Relaxed structures from a DFT study of a free-standing (111) film of 2 cation layers cut from polar orthorhombic (Pca21) HfO2; polar axis c, with 4 H2O taken up on each face and 1 × (H⁺ taken off on the positive face and H⁺ added on the negative face) per 45 Å² cell

They can include metastable forms, forms that only their symmetry keeps from distorting, and reference structures, such as a clean host or a free molecule. Many lattices were held, and may come from another functional. Learned potentials proposed many of the starting structures, and made any amorphous part.

A film (16 H, 8 Hf and 24 O atoms), relaxed in r2SCAN+rVV10:
48
Lattice="7.1084 0 0 3.5377 6.319 0 0 0 24.2" pbc="T T F"
H 2.931 5.097 7.016
H 4.867 1.719 7.158
H 7.837 3.153 7.518
H 2.333 3.324 7.502
O 3.387 4.369 7.453
H 5.825 4.872 7.524
O 5.687 1.798 7.66
O 1.551 2.678 7.743
H 5.867 2.807 7.715
H 0.58 0.47 7.917
O 6.381 4.235 7.983
O 0.99 0.142 8.727
O 8.706 5.73 8.963
O 3.668 2.563 9.273
Hf 3.426 4.707 9.541
Hf 1.854 1.753 9.79
Hf 5.232 1.292 9.852
O 6.924 2.475 9.915
Hf 7.162 4.58 9.884
O 3.293 0.27 10.397
O 8.995 3.735 10.589
O 5.135 4.486 10.663
O 6.485 0.019 11.019
O 1.645 1.464 11.83
O 4.549 2.003 11.817
O 7.249 4.68 12.116
Hf 3.396 0.419 12.524
Hf 5.329 3.746 12.624
Hf 8.71 3.33 12.773
Hf 7.112 0.293 12.881
O 3.301 4.42 12.935
O 6.84 2.372 13.176
O 5.349 5.747 13.404
O 5.122 0.16 13.72
O 2.801 1.887 14.06
H 8.516 5.653 14.256
H 2.218 1.482 14.719
H 4.156 2.541 14.674
O 8.313 4.104 14.745
O 4.913 3.186 14.838
H 7.448 3.847 15.08
O 7.354 0.788 15.239
H 6.626 1.427 15.278
H 4.437 3.898 15.314
H 9.416 4.417 15.738
H 10.627 6.318 15.77
O 3.123 4.74 16.274
H 2.991 4.467 17.184

A film (16 H, 8 Hf and 24 O atoms), relaxed in r2SCAN+rVV10:
48
Lattice="7.1084 0 0 3.5377 6.319 0 0 0 24.2" pbc="T T F"
H 2.905 5.051 7.01
H 4.833 1.701 7.149
H 7.812 3.11 7.516
H 2.307 3.275 7.499
O 3.36 4.325 7.45
H 5.823 4.843 7.517
O 5.656 1.769 7.647
O 1.524 2.631 7.738
H 5.844 2.776 7.706
H 0.565 0.425 7.907
O 6.369 4.198 7.977
O 0.964 0.101 8.724
O 8.678 5.69 8.955
O 3.638 2.519 9.269
Hf 3.398 4.665 9.536
Hf 5.207 1.251 9.836
Hf 1.824 1.714 9.79
O 6.898 2.435 9.91
Hf 7.14 4.542 9.883
O 3.262 0.229 10.4
O 8.967 3.697 10.585
O 5.116 4.434 10.644
O 10 6.297 11.011
O 1.603 1.442 11.834
O 4.562 1.948 11.79
O 7.226 4.636 12.132
Hf 3.371 0.394 12.524
Hf 5.296 3.702 12.595
Hf 8.674 3.282 12.787
Hf 7.054 0.267 12.88
O 3.274 4.374 12.91
O 6.8 2.348 13.259
O 5.307 5.713 13.322
O 5.086 0.138 13.737
O 2.71 1.817 14.028
H 8.51 5.645 14.298
H 3.409 2.235 14.552
O 8.398 4.078 14.815
O 4.818 3.49 14.879
H 1.349 0.606 15.099
H 4.609 4.415 15.085
O 0.423 0.337 15.25
H 9.276 4.078 15.212
H 5.579 3.205 15.466
H 7.134 1.117 15.697
H 7.551 3.323 15.694
O 6.876 2.764 16.284
H 6.963 3.071 17.19

A film (16 H, 8 Hf and 24 O atoms), relaxed in r2SCAN+rVV10:
48
Lattice="7.1084 0 0 3.5377 6.319 0 0 0 24.2" pbc="T T F"
H 2.935 5.072 7.025
H 4.864 1.694 7.182
H 7.817 3.146 7.55
H 2.315 3.304 7.527
O 3.379 4.343 7.471
H 5.805 4.852 7.555
O 5.682 1.777 7.687
H 5.856 2.786 7.744
O 1.529 2.668 7.776
H 0.541 0.462 7.955
O 6.365 4.218 8.014
O 0.961 0.126 8.757
O 8.691 5.704 8.988
O 3.653 2.537 9.291
Hf 3.408 4.68 9.558
Hf 1.838 1.732 9.819
Hf 5.216 1.268 9.88
O 6.907 2.452 9.949
Hf 7.151 4.559 9.915
O 3.273 0.246 10.422
O 8.985 3.713 10.621
O 5.117 4.459 10.679
O 9.994 6.3 11.059
O 4.542 1.977 11.827
O 1.622 1.447 11.855
O 7.232 4.663 12.146
Hf 3.371 0.407 12.554
Hf 5.301 3.733 12.629
Hf 8.683 3.301 12.805
Hf 7.068 0.281 12.917
O 3.29 4.369 13.013
O 6.817 2.345 13.204
O 5.31 5.728 13.374
O 5.088 0.172 13.778
O 2.661 1.82 14.072
H 8.494 5.662 14.317
H 3.324 2.257 14.614
O 8.316 4.117 14.781
O 5.195 3.271 14.897
H 5.548 2.387 15.084
H 7.455 3.858 15.129
H 1.243 0.873 15.208
O 7.413 0.622 15.311
H 4.506 3.582 15.54
H 2.355 4.208 15.702
H 3.817 6.06 15.734
O 3.23 4.34 16.257
H 3 4.183 17.175
